Relaxed structures from a DFT study of an adlayer of CH3C on Mo/N-terminated β-Mo2N(001)

They can include metastable forms and reference structures, such as a clean host or a free molecule. Learned potentials proposed many of the starting structures, and made any amorphous part.

A slab (C12H18Mo72N36), relaxed in rev-vdW-DF2 with the first 72 atoms held:
138
Lattice="12.0037 0 0 -3.0009 9.0027 0 0 0 27.5" pbc="T T F"
Mo 1.511 1.5 6
Mo 7.512 1.5 6
Mo -1.49 4.501 6
Mo 4.511 4.501 6
Mo 1.51 7.502 6
Mo 7.512 7.502 6
N 0.01 0 6.094
N 6.012 0 6.094
N 3.011 3.001 6.094
N 9.013 3.001 6.094
N 0.01 6.002 6.094
N 6.012 6.002 6.094
Mo 4.511 1.5 6.189
Mo 10.513 1.5 6.189
Mo 1.511 4.501 6.189
Mo 7.512 4.501 6.189
Mo -1.49 7.502 6.189
Mo 4.511 7.502 6.189
Mo 3.011 0 7.997
Mo 9.013 0 7.997
Mo 0.01 3.001 7.997
Mo 6.012 3.001 7.997
Mo 3.011 6.002 7.997
Mo 9.013 6.002 7.997
N 1.511 1.5 8.091
N 7.512 1.5 8.091
N -1.49 4.501 8.091
N 4.511 4.501 8.091
N 1.51 7.502 8.091
N 7.512 7.502 8.091
Mo 0.01 0 8.185
Mo 6.012 0 8.185
Mo 3.011 3.001 8.185
Mo 9.013 3.001 8.185
Mo 0.01 6.002 8.185
Mo 6.012 6.002 8.185
Mo 4.511 1.5 9.993
Mo 10.513 1.5 9.993
Mo 1.511 4.501 9.993
Mo 7.512 4.501 9.993
Mo -1.49 7.502 9.993
Mo 4.511 7.502 9.993
N 3.011 0 10.088
N 9.013 0 10.088
N 0.01 3.001 10.088
N 6.012 3.001 10.088
N 3.011 6.002 10.088
N 9.013 6.002 10.088
Mo 1.511 1.5 10.182
Mo 7.512 1.5 10.182
Mo -1.49 4.501 10.182
Mo 4.511 4.501 10.182
Mo 1.51 7.502 10.182
Mo 7.512 7.502 10.182
Mo 0.01 0 11.99
Mo 6.012 0 11.99
Mo 3.011 3.001 11.99
Mo 9.013 3.001 11.99
Mo 0.01 6.002 11.99
Mo 6.012 6.002 11.99
N 4.511 1.5 12.084
N 10.513 1.5 12.084
N 1.511 4.501 12.084
N 7.512 4.501 12.084
N -1.49 7.502 12.084
N 4.511 7.502 12.084
Mo 3.011 0 12.178
Mo 9.013 0 12.178
Mo 0.01 3.001 12.178
Mo 6.012 3.001 12.178
Mo 3.011 6.002 12.178
Mo 9.013 6.002 12.178
N 0.014 0.011 14.075
N 6.018 0.012 14.073
N 3.013 3.005 14.094
N 9.016 3.007 14.1
N -0.002 6.01 14.063
N 6.001 6.007 14.081
Mo 4.435 1.441 14.163
Mo 1.522 1.5 14.204
Mo 7.54 1.488 14.202
Mo 10.461 1.462 14.168
Mo 1.55 4.514 14.152
Mo 4.474 4.536 14.216
Mo 7.544 4.512 14.155
Mo 10.477 4.529 14.214
Mo -1.523 7.485 14.195
Mo 1.509 7.515 14.184
Mo 4.48 7.474 14.198
Mo 7.509 7.512 14.196
Mo 5.855 0.182 16.1
Mo 9.137 0.155 16.14
Mo 11.847 0.169 16.098
Mo 3.089 2.981 16.122
Mo 9.032 3.014 16.125
Mo 6.222 5.841 16.098
Mo 0.221 5.874 16.07
Mo 3.15 0.16 16.153
Mo -0.047 2.951 16.218
Mo 6.029 3.011 16.178
Mo 2.911 5.877 16.167
Mo 8.909 5.872 16.159
N 1.523 7.529 16.332
N 7.512 7.519 16.34
N 1.524 1.466 16.355
N 7.523 1.477 16.365
N -1.465 4.559 16.352
N 4.546 4.553 16.363
C -1.501 7.501 16.4
C 4.496 7.502 16.409
C 1.475 4.359 16.947
C 4.555 1.622 17.089
C 10.497 1.578 17.132
C 7.509 4.385 17.091
C -1.689 7.274 17.89
C 4.3 7.275 17.896
H 3.515 6.459 18.13
H 9.512 6.48 18.122
H 0.237 3.104 18.301
C 1.064 3.893 18.337
H -0.786 6.888 18.414
H 5.206 6.913 18.429
H -2.035 8.168 18.452
H 3.923 8.163 18.45
C 4.596 1.742 18.627
C 7.403 4.209 18.621
C 10.359 1.494 18.665
H 7.197 3.159 18.91
H 1.872 3.39 18.901
H 9.539 0.816 18.973
H 4.525 2.794 18.971
H 0.626 4.686 18.968
H 3.757 1.194 19.095
H 5.525 1.327 19.065
H 10.136 2.478 19.122
H 8.343 4.494 19.13
H 6.598 4.822 19.072
H 11.277 1.11 19.154

A slab (C12H18Mo72N36), relaxed in rev-vdW-DF2 with the first 72 atoms held:
138
Lattice="12.0037 0 0 -3.0009 9.0027 0 0 0 27.5" pbc="T T F"
Mo 1.511 1.5 6
Mo 7.512 1.5 6
Mo -1.49 4.501 6
Mo 4.511 4.501 6
Mo 1.51 7.502 6
Mo 7.512 7.502 6
N 0.01 0 6.094
N 6.012 0 6.094
N 3.011 3.001 6.094
N 9.013 3.001 6.094
N 0.01 6.002 6.094
N 6.012 6.002 6.094
Mo 4.511 1.5 6.189
Mo 10.513 1.5 6.189
Mo 1.511 4.501 6.189
Mo 7.512 4.501 6.189
Mo -1.49 7.502 6.189
Mo 4.511 7.502 6.189
Mo 3.011 0 7.997
Mo 9.013 0 7.997
Mo 0.01 3.001 7.997
Mo 6.012 3.001 7.997
Mo 3.011 6.002 7.997
Mo 9.013 6.002 7.997
N 1.511 1.5 8.091
N 7.512 1.5 8.091
N -1.49 4.501 8.091
N 4.511 4.501 8.091
N 1.51 7.502 8.091
N 7.512 7.502 8.091
Mo 0.01 0 8.185
Mo 6.012 0 8.185
Mo 3.011 3.001 8.185
Mo 9.013 3.001 8.185
Mo 0.01 6.002 8.185
Mo 6.012 6.002 8.185
Mo 4.511 1.5 9.993
Mo 10.513 1.5 9.993
Mo 1.511 4.501 9.993
Mo 7.512 4.501 9.993
Mo -1.49 7.502 9.993
Mo 4.511 7.502 9.993
N 3.011 0 10.088
N 9.013 0 10.088
N 0.01 3.001 10.088
N 6.012 3.001 10.088
N 3.011 6.002 10.088
N 9.013 6.002 10.088
Mo 1.511 1.5 10.182
Mo 7.512 1.5 10.182
Mo -1.49 4.501 10.182
Mo 4.511 4.501 10.182
Mo 1.51 7.502 10.182
Mo 7.512 7.502 10.182
Mo 0.01 0 11.99
Mo 6.012 0 11.99
Mo 3.011 3.001 11.99
Mo 9.013 3.001 11.99
Mo 0.01 6.002 11.99
Mo 6.012 6.002 11.99
N 4.511 1.5 12.084
N 10.513 1.5 12.084
N 1.511 4.501 12.084
N 7.512 4.501 12.084
N -1.49 7.502 12.084
N 4.511 7.502 12.084
Mo 3.011 0 12.178
Mo 9.013 0 12.178
Mo 0.01 3.001 12.178
Mo 6.012 3.001 12.178
Mo 3.011 6.002 12.178
Mo 9.013 6.002 12.178
N -0.002 0.009 14.063
N 6 0.006 14.081
N 3.016 3.014 14.072
N 9.017 3.012 14.075
N 0.011 6.007 14.094
N 6.015 6.008 14.099
Mo 1.509 1.513 14.184
Mo 4.48 1.473 14.198
Mo 7.509 1.51 14.196
Mo 10.48 1.484 14.195
Mo 1.434 4.442 14.163
Mo -1.479 4.502 14.204
Mo 4.539 4.489 14.202
Mo 7.46 4.464 14.168
Mo -1.451 7.515 14.152
Mo 1.473 7.537 14.216
Mo 4.543 7.514 14.155
Mo 7.476 7.53 14.215
Mo 2.853 3.183 16.099
Mo 6.136 3.156 16.141
Mo 8.846 3.171 16.098
Mo 0.088 5.982 16.122
Mo 6.031 6.015 16.125
Mo 3.221 8.842 16.098
Mo -2.781 8.875 16.07
Mo 0.149 3.161 16.154
Mo 3.027 6.012 16.176
Mo 8.956 5.952 16.218
Mo -0.09 8.878 16.167
Mo 5.907 8.873 16.159
N 1.523 1.527 16.332
N 7.511 1.518 16.34
C 4.495 1.501 16.409
C 10.502 1.5 16.4
N -1.477 4.467 16.355
N 4.522 4.478 16.364
N 1.545 7.554 16.364
N 7.538 7.56 16.352
C -1.526 7.361 16.948
C 1.554 4.623 17.09
C 7.495 4.58 17.132
C 4.507 7.385 17.091
C 4.298 1.276 17.895
C 10.314 1.276 17.89
H 3.514 0.459 18.129
H 9.512 0.481 18.124
H 9.239 6.106 18.302
C -1.936 6.894 18.338
H 5.205 0.915 18.43
H 11.217 0.893 18.416
H 3.919 2.163 18.448
H 9.966 2.171 18.45
C 1.598 4.746 18.628
C 4.398 7.208 18.621
C 7.356 4.497 18.665
H 4.229 6.152 18.91
H -1.129 6.393 18.901
H 6.538 3.817 18.974
H 1.527 5.799 18.969
H -2.375 7.689 18.969
H 0.759 4.199 19.099
H 2.529 4.333 19.064
H 7.129 5.482 19.119
H 5.325 7.526 19.135
H 3.569 7.792 19.067
H 8.275 4.118 19.155

A slab (C14H21Mo72N36), relaxed in rev-vdW-DF2 with the first 72 atoms held:
143
Lattice="12.0037 0 0 -3.0009 9.0027 0 0 0 27.5" pbc="T T F"
Mo 1.511 1.5 6
Mo 7.512 1.5 6
Mo -1.49 4.501 6
Mo 4.511 4.501 6
Mo 1.51 7.502 6
Mo 7.512 7.502 6
N 0.01 0 6.094
N 6.012 0 6.094
N 3.011 3.001 6.094
N 9.013 3.001 6.094
N 0.01 6.002 6.094
N 6.012 6.002 6.094
Mo 4.511 1.5 6.189
Mo 10.513 1.5 6.189
Mo 1.511 4.501 6.189
Mo 7.512 4.501 6.189
Mo -1.49 7.502 6.189
Mo 4.511 7.502 6.189
Mo 3.011 0 7.997
Mo 9.013 0 7.997
Mo 0.01 3.001 7.997
Mo 6.012 3.001 7.997
Mo 3.011 6.002 7.997
Mo 9.013 6.002 7.997
N 1.511 1.5 8.091
N 7.512 1.5 8.091
N -1.49 4.501 8.091
N 4.511 4.501 8.091
N 1.51 7.502 8.091
N 7.512 7.502 8.091
Mo 0.01 0 8.185
Mo 6.012 0 8.185
Mo 3.011 3.001 8.185
Mo 9.013 3.001 8.185
Mo 0.01 6.002 8.185
Mo 6.012 6.002 8.185
Mo 4.511 1.5 9.993
Mo 10.513 1.5 9.993
Mo 1.511 4.501 9.993
Mo 7.512 4.501 9.993
Mo -1.49 7.502 9.993
Mo 4.511 7.502 9.993
N 3.011 0 10.088
N 9.013 0 10.088
N 0.01 3.001 10.088
N 6.012 3.001 10.088
N 3.011 6.002 10.088
N 9.013 6.002 10.088
Mo 1.511 1.5 10.182
Mo 7.512 1.5 10.182
Mo -1.49 4.501 10.182
Mo 4.511 4.501 10.182
Mo 1.51 7.502 10.182
Mo 7.512 7.502 10.182
Mo 0.01 0 11.99
Mo 6.012 0 11.99
Mo 3.011 3.001 11.99
Mo 9.013 3.001 11.99
Mo 0.01 6.002 11.99
Mo 6.012 6.002 11.99
N 4.511 1.5 12.084
N 10.513 1.5 12.084
N 1.511 4.501 12.084
N 7.512 4.501 12.084
N -1.49 7.502 12.084
N 4.511 7.502 12.084
Mo 3.011 0 12.178
Mo 9.013 0 12.178
Mo 0.01 3.001 12.178
Mo 6.012 3.001 12.178
Mo 3.011 6.002 12.178
Mo 9.013 6.002 12.178
N -2.998 9.001 14.046
N 6.037 0.029 14.06
Mo 1.519 1.478 14.145
N 3.005 3.004 14.072
N 9.002 3.009 14.076
Mo -1.491 4.517 14.103
Mo 7.571 4.54 14.149
Mo 1.555 4.582 14.132
N 5.995 6 14.064
Mo 1.513 7.515 14.097
Mo 4.461 1.477 14.165
Mo 7.536 1.497 14.238
Mo 10.48 1.477 14.153
Mo 4.453 4.524 14.238
N 0.011 6.009 14.154
Mo -1.451 7.479 14.159
Mo 4.507 7.494 14.192
Mo 7.514 7.518 14.175
Mo 3.134 0.099 16.085
Mo 5.89 0.115 16.073
Mo 11.829 0.153 16.1
Mo -0.108 2.913 16.12
Mo 3.191 2.902 16.139
Mo 9.041 2.967 16.099
Mo 6.212 5.845 16.075
Mo 8.92 5.838 16.137
Mo 2.875 5.952 16.097
Mo 9.129 0.147 16.153
N 1.519 1.464 16.24
Mo 6.013 2.962 16.221
N -1.461 4.523 16.208
N 1.489 7.511 16.199
N 7.502 7.501 16.305
N 7.523 1.465 16.399
N 4.527 4.562 16.353
C 4.515 7.485 16.442
C -1.594 7.564 16.427
Mo 0.135 5.94 16.736
C 1.552 4.272 16.758
C 7.501 4.377 17.009
C 4.567 1.501 17.109
C 10.509 1.592 17.155
C 4.451 7.207 17.941
C -1.976 7.928 17.859
H -2.797 8.735 18.007
H 2.829 2.969 18.145
C 1.917 3.659 18.119
H 3.576 6.528 18.208
H 6.218 3.123 18.306
C 7.058 3.9 18.38
H 5.342 6.679 18.359
H 9.595 7.072 18.422
H -1.134 8.342 18.446
C 0.179 6.065 18.498
C 4.609 1.246 18.634
H 1.121 3.019 18.55
H 4.313 8.117 18.559
C 10.428 1.715 18.689
H 2.178 4.446 18.844
H 5.544 0.738 18.947
H 3.783 0.591 18.969
H 10.137 2.736 19.003
H 7.841 3.373 18.953
H 6.611 4.685 19.016
H 9.691 1.018 19.13
H 11.397 1.506 19.184
H 4.545 2.174 19.237
C 0.294 6.185 19.96
H 1.223 6.707 20.259
H -0.551 6.758 20.387
H 0.291 5.196 20.455

A slab (C14H21Mo72N36), relaxed in rev-vdW-DF2 with the first 72 atoms held:
143
Lattice="12.0037 0 0 -3.0009 9.0027 0 0 0 27.5" pbc="T T F"
Mo 1.511 1.5 6
Mo 7.512 1.5 6
Mo -1.49 4.501 6
Mo 4.511 4.501 6
Mo 1.51 7.502 6
Mo 7.512 7.502 6
N 0.01 0 6.094
N 6.012 0 6.094
N 3.011 3.001 6.094
N 9.013 3.001 6.094
N 0.01 6.002 6.094
N 6.012 6.002 6.094
Mo 4.511 1.5 6.189
Mo 10.513 1.5 6.189
Mo 1.511 4.501 6.189
Mo 7.512 4.501 6.189
Mo -1.49 7.502 6.189
Mo 4.511 7.502 6.189
Mo 3.011 0 7.997
Mo 9.013 0 7.997
Mo 0.01 3.001 7.997
Mo 6.012 3.001 7.997
Mo 3.011 6.002 7.997
Mo 9.013 6.002 7.997
N 1.511 1.5 8.091
N 7.512 1.5 8.091
N -1.49 4.501 8.091
N 4.511 4.501 8.091
N 1.51 7.502 8.091
N 7.512 7.502 8.091
Mo 0.01 0 8.185
Mo 6.012 0 8.185
Mo 3.011 3.001 8.185
Mo 9.013 3.001 8.185
Mo 0.01 6.002 8.185
Mo 6.012 6.002 8.185
Mo 4.511 1.5 9.993
Mo 10.513 1.5 9.993
Mo 1.511 4.501 9.993
Mo 7.512 4.501 9.993
Mo -1.49 7.502 9.993
Mo 4.511 7.502 9.993
N 3.011 0 10.088
N 9.013 0 10.088
N 0.01 3.001 10.088
N 6.012 3.001 10.088
N 3.011 6.002 10.088
N 9.013 6.002 10.088
Mo 1.511 1.5 10.182
Mo 7.512 1.5 10.182
Mo -1.49 4.501 10.182
Mo 4.511 4.501 10.182
Mo 1.51 7.502 10.182
Mo 7.512 7.502 10.182
Mo 0.01 0 11.99
Mo 6.012 0 11.99
Mo 3.011 3.001 11.99
Mo 9.013 3.001 11.99
Mo 0.01 6.002 11.99
Mo 6.012 6.002 11.99
N 4.511 1.5 12.084
N 10.513 1.5 12.084
N 1.511 4.501 12.084
N 7.512 4.501 12.084
N -1.49 7.502 12.084
N 4.511 7.502 12.084
Mo 3.011 0 12.178
Mo 9.013 0 12.178
Mo 0.01 3.001 12.178
Mo 6.012 3.001 12.178
Mo 3.011 6.002 12.178
Mo 9.013 6.002 12.178
N 9.018 3.008 14.035
N 0.001 0.02 14.062
N 6.026 0.004 14.074
N 3 3.001 14.076
Mo 10.496 4.505 14.1
N 0.019 6.016 14.079
N 6.031 5.984 14.064
Mo 7.532 7.485 14.086
Mo 1.471 1.517 14.218
Mo 4.534 1.504 14.152
Mo 7.494 1.531 14.203
Mo 10.541 1.559 14.216
Mo 1.504 4.497 14.214
Mo 4.521 4.507 14.187
Mo 7.524 4.469 14.206
Mo -1.508 7.486 14.162
Mo 1.512 7.515 14.197
Mo 4.502 7.474 14.161
Mo 3.176 2.837 16.082
Mo -0.119 6.049 16.097
Mo 3.116 6.13 16.147
Mo 5.851 6.138 16.105
Mo 9.156 6.068 16.136
Mo -2.793 8.889 16.105
Mo 5.889 8.879 16.089
Mo 3.079 8.989 16.083
Mo 5.919 2.828 16.166
Mo -0.136 3.085 16.188
Mo 9.284 3.07 16.21
N 7.557 7.436 16.171
Mo 0.018 8.965 16.198
N 7.587 1.537 16.312
N 4.52 4.478 16.295
N 1.507 7.478 16.303
N 1.468 1.577 16.359
C 10.518 1.29 16.522
C 1.567 4.549 16.53
C 7.483 4.499 16.465
C 4.49 1.363 17.002
N -1.492 4.653 17.034
C -1.431 7.531 17.082
C 4.488 7.57 17.161
C 10.567 0.664 17.904
C 10.547 3.62 17.924
C 7.008 4.502 17.903
C 2.008 4.708 17.976
H 2.786 5.545 18.125
H 6.693 8.976 18.122
H 8.448 8.987 18.128
H 6.383 3.571 18.166
H 6.311 5.345 18.197
H 3.246 0.136 18.356
C 4.071 0.917 18.398
H 2.518 3.823 18.423
H 7.827 4.515 18.641
C -1.456 7.362 18.616
H 10.572 1.424 18.692
H 1.189 4.992 18.66
C 4.447 7.713 18.697
H 9.717 6.708 18.943
H 4.878 0.418 18.963
H 3.638 1.718 19.025
H -0.528 6.903 19.013
H 4.475 8.776 19.007
H 3.533 7.281 19.148
H -1.585 8.326 19.145
H 5.305 7.223 19.197
C 10.594 3.841 19.411
H -0.521 4.426 19.718
H 9.707 4.403 19.766
H 10.622 2.896 19.973

A slab (C14H21Mo72N36), relaxed in rev-vdW-DF2 with the first 72 atoms held:
143
Lattice="12.0037 0 0 -3.0009 9.0027 0 0 0 27.5" pbc="T T F"
Mo 1.511 1.5 6
Mo 7.512 1.5 6
Mo -1.49 4.501 6
Mo 4.511 4.501 6
Mo 1.51 7.502 6
Mo 7.512 7.502 6
N 0.01 0 6.094
N 6.012 0 6.094
N 3.011 3.001 6.094
N 9.013 3.001 6.094
N 0.01 6.002 6.094
N 6.012 6.002 6.094
Mo 4.511 1.5 6.189
Mo 10.513 1.5 6.189
Mo 1.511 4.501 6.189
Mo 7.512 4.501 6.189
Mo -1.49 7.502 6.189
Mo 4.511 7.502 6.189
Mo 3.011 0 7.997
Mo 9.013 0 7.997
Mo 0.01 3.001 7.997
Mo 6.012 3.001 7.997
Mo 3.011 6.002 7.997
Mo 9.013 6.002 7.997
N 1.511 1.5 8.091
N 7.512 1.5 8.091
N -1.49 4.501 8.091
N 4.511 4.501 8.091
N 1.51 7.502 8.091
N 7.512 7.502 8.091
Mo 0.01 0 8.185
Mo 6.012 0 8.185
Mo 3.011 3.001 8.185
Mo 9.013 3.001 8.185
Mo 0.01 6.002 8.185
Mo 6.012 6.002 8.185
Mo 4.511 1.5 9.993
Mo 10.513 1.5 9.993
Mo 1.511 4.501 9.993
Mo 7.512 4.501 9.993
Mo -1.49 7.502 9.993
Mo 4.511 7.502 9.993
N 3.011 0 10.088
N 9.013 0 10.088
N 0.01 3.001 10.088
N 6.012 3.001 10.088
N 3.011 6.002 10.088
N 9.013 6.002 10.088
Mo 1.511 1.5 10.182
Mo 7.512 1.5 10.182
Mo -1.49 4.501 10.182
Mo 4.511 4.501 10.182
Mo 1.51 7.502 10.182
Mo 7.512 7.502 10.182
Mo 0.01 0 11.99
Mo 6.012 0 11.99
Mo 3.011 3.001 11.99
Mo 9.013 3.001 11.99
Mo 0.01 6.002 11.99
Mo 6.012 6.002 11.99
N 4.511 1.5 12.084
N 10.513 1.5 12.084
N 1.511 4.501 12.084
N 7.512 4.501 12.084
N -1.49 7.502 12.084
N 4.511 7.502 12.084
Mo 3.011 0 12.178
Mo 9.013 0 12.178
Mo 0.01 3.001 12.178
Mo 6.012 3.001 12.178
Mo 3.011 6.002 12.178
Mo 9.013 6.002 12.178
N 0.004 6.002 14.036
Mo 1.496 1.522 14.071
N 2.994 3.023 14.062
N 9.009 2.998 14.079
Mo -1.48 4.513 14.099
N 6.021 6.002 14.097
N -2.977 8.995 14.069
N 3 9 14.078
Mo 4.521 1.523 14.156
Mo 7.496 1.509 14.171
Mo 10.577 1.565 14.155
Mo 1.497 4.538 14.207
Mo 4.498 4.494 14.202
Mo 7.514 4.506 14.212
Mo -1.518 7.448 14.218
Mo 1.524 7.48 14.204
Mo 4.472 7.474 14.161
Mo 7.556 7.48 14.208
Mo 5.998 0.005 16.091
Mo 3.158 0.133 16.095
Mo 11.789 0.091 16.108
Mo -0.136 2.903 16.147
Mo 3.185 2.884 16.11
Mo 5.912 2.869 16.142
Mo 9.15 2.91 16.102
Mo 5.849 6.206 16.118
Mo 5.977 8.989 16.109
N 1.477 1.558 16.15
Mo -0.247 5.921 16.21
Mo 9.169 5.91 16.185
Mo 3.116 6.193 16.161
N 7.526 1.517 16.279
N 4.519 4.546 16.31
N 1.457 7.473 16.316
N 7.555 7.42 16.367
C 1.547 4.494 16.455
C 7.454 4.453 16.501
C -1.482 7.712 16.514
N 10.52 4.337 17.02
C 10.425 1.44 17.086
C 4.532 7.633 17.147
C 4.533 1.444 17.178
C 1.994 4.366 17.9
C -1.518 5.364 17.918
C -1.548 8.334 17.896
C 7.035 4.288 17.953
H 0.567 0.014 18.114
H 2.322 0.022 18.127
H 2.731 3.524 18.131
H 6.257 3.452 18.113
H 2.55 5.279 18.267
H 6.534 5.174 18.407
C 10.31 1.502 18.62
H 7.862 4.002 18.624
H 1.161 4.196 18.605
C 4.573 1.297 18.712
H -1.569 7.572 18.683
C 4.611 7.713 18.684
H 4.605 0.233 19.015
H 9.418 2.064 18.96
H 10.225 0.493 19.067
H 11.184 1.995 19.087
H 5.629 7.491 19.064
H 4.356 8.723 19.055
H 3.685 1.735 19.209
H 5.458 1.774 19.171
H 3.925 7.006 19.188
C -1.549 5.132 19.404
H -0.689 4.514 19.728
H 9.542 4.597 19.726
H -1.507 6.072 19.973

A slab (C14H21Mo72N36), relaxed in rev-vdW-DF2 with the first 72 atoms held:
143
Lattice="12.0037 0 0 -3.0009 9.0027 0 0 0 27.5" pbc="T T F"
Mo 1.511 1.5 6
Mo 7.512 1.5 6
Mo -1.49 4.501 6
Mo 4.511 4.501 6
Mo 1.51 7.502 6
Mo 7.512 7.502 6
N 0.01 0 6.094
N 6.012 0 6.094
N 3.011 3.001 6.094
N 9.013 3.001 6.094
N 0.01 6.002 6.094
N 6.012 6.002 6.094
Mo 4.511 1.5 6.189
Mo 10.513 1.5 6.189
Mo 1.511 4.501 6.189
Mo 7.512 4.501 6.189
Mo -1.49 7.502 6.189
Mo 4.511 7.502 6.189
Mo 3.011 0 7.997
Mo 9.013 0 7.997
Mo 0.01 3.001 7.997
Mo 6.012 3.001 7.997
Mo 3.011 6.002 7.997
Mo 9.013 6.002 7.997
N 1.511 1.5 8.091
N 7.512 1.5 8.091
N -1.49 4.501 8.091
N 4.511 4.501 8.091
N 1.51 7.502 8.091
N 7.512 7.502 8.091
Mo 0.01 0 8.185
Mo 6.012 0 8.185
Mo 3.011 3.001 8.185
Mo 9.013 3.001 8.185
Mo 0.01 6.002 8.185
Mo 6.012 6.002 8.185
Mo 4.511 1.5 9.993
Mo 10.513 1.5 9.993
Mo 1.511 4.501 9.993
Mo 7.512 4.501 9.993
Mo -1.49 7.502 9.993
Mo 4.511 7.502 9.993
N 3.011 0 10.088
N 9.013 0 10.088
N 0.01 3.001 10.088
N 6.012 3.001 10.088
N 3.011 6.002 10.088
N 9.013 6.002 10.088
Mo 1.511 1.5 10.182
Mo 7.512 1.5 10.182
Mo -1.49 4.501 10.182
Mo 4.511 4.501 10.182
Mo 1.51 7.502 10.182
Mo 7.512 7.502 10.182
Mo 0.01 0 11.99
Mo 6.012 0 11.99
Mo 3.011 3.001 11.99
Mo 9.013 3.001 11.99
Mo 0.01 6.002 11.99
Mo 6.012 6.002 11.99
N 4.511 1.5 12.084
N 10.513 1.5 12.084
N 1.511 4.501 12.084
N 7.512 4.501 12.084
N -1.49 7.502 12.084
N 4.511 7.502 12.084
Mo 3.011 0 12.178
Mo 9.013 0 12.178
Mo 0.01 3.001 12.178
Mo 6.012 3.001 12.178
Mo 3.011 6.002 12.178
Mo 9.013 6.002 12.178
N -2.996 8.991 14.047
N 6.03 0.011 14.072
Mo 1.517 1.477 14.113
N 2.996 2.997 14.075
N 9.006 3.003 14.089
Mo -1.486 4.51 14.09
Mo 1.549 4.578 14.138
N 6.001 5.999 14.088
Mo 1.506 7.511 14.073
Mo 4.436 1.443 14.156
Mo 7.546 1.48 14.225
Mo 10.493 1.492 14.15
Mo 4.45 4.528 14.226
Mo 7.571 4.546 14.162
N 0.008 6.004 14.156
Mo -1.445 7.484 14.152
Mo 4.514 7.487 14.19
Mo 7.515 7.521 14.195
Mo 3.143 0.12 16.098
Mo 11.815 0.133 16.102
Mo 5.896 0.182 16.093
Mo -0.138 2.897 16.113
Mo 3.244 2.92 16.131
Mo 6.066 3.025 16.128
Mo 8.981 2.991 16.113
Mo 6.22 5.811 16.111
Mo 8.922 5.838 16.126
Mo 2.886 5.972 16.081
Mo 9.125 0.153 16.151
N 1.51 1.477 16.192
N -1.473 4.523 16.201
N 1.511 7.541 16.177
N 7.483 7.488 16.331
N 7.519 1.482 16.397
N 4.535 4.575 16.352
C 4.522 7.496 16.425
C -1.584 7.574 16.421
C 1.542 4.273 16.683
Mo 0.14 5.965 16.702
C 4.582 1.532 17.118
C 10.502 1.574 17.168
C 7.535 4.4 17.153
C 4.396 7.221 17.918
C -1.914 7.99 17.852
C 1.869 3.655 18.048
H -2.763 8.768 18.005
H 2.792 2.975 18.11
H 3.519 6.525 18.157
H 1.068 2.996 18.448
H 5.275 6.708 18.373
H -1.061 8.478 18.373
C 0.203 6.093 18.464
H -2.268 7.15 18.48
H 4.213 8.128 18.529
C 4.724 1.423 18.648
C 10.412 1.665 18.702
C 7.534 4.38 18.692
H 2.087 4.437 18.79
H 5.48 0.672 18.953
H 10.059 2.66 19.032
H 9.714 0.92 19.13
H 3.778 1.114 19.136
H 5.036 2.38 19.109
H 7.606 3.349 19.088
H 6.609 4.815 19.121
H 8.381 4.948 19.125
H 11.39 1.502 19.196
C 0.335 6.236 19.923
H 1.29 6.722 20.202
H -0.478 6.855 20.346
H 0.294 5.258 20.438
